Relaxed crystal structures

NaGdGa4 (P-6m2), relaxed in r2SCAN:
{"group": "P-6m2", "cell": {"a": 4.398, "c": 7.124}, "sites": [["Na", "1a", 0, 0, 0], ["Gd", "1b", 0, 0, 0.5], ["Ga", "2h", "1/3", "2/3", 0.1973], ["Ga", "2i", "2/3", "1/3", 0.2877]]}

GdNiGa2 (Cmmm), relaxed in r2SCAN:
{"group": "Cmmm", "cell": {"a": 4.111, "b": 17.314, "c": 4.071}, "sites": [["Gd", "4i", 0, 0.3579, 0], ["Ni", "4j", 0, 0.074, 0.5], ["Ga", "2a", 0, 0, 0], ["Ga", "2c", 0.5, 0, 0.5], ["Ga", "4j", 0, 0.2094, 0.5]]}

GdNiGa2 (Cmcm), relaxed in r2SCAN:
{"group": "Cmcm", "cell": {"a": 4.077, "b": 10.303, "c": 6.655}, "sites": [["Gd", "4c", 0, 0.4343, 0.25], ["Ni", "4c", 0, 0.7132, 0.25], ["Ga", "8f", 0, 0.1526, 0.0559]]}

V6GaSn (Pm-3), relaxed in r2SCAN:
{"group": "Pm-3", "cell": {"a": 4.927}, "sites": [["V", "6f", 0.2433, 0, 0.5], ["Ga", "1a", 0, 0, 0], ["Sn", "1b", 0.5, 0.5, 0.5]]}
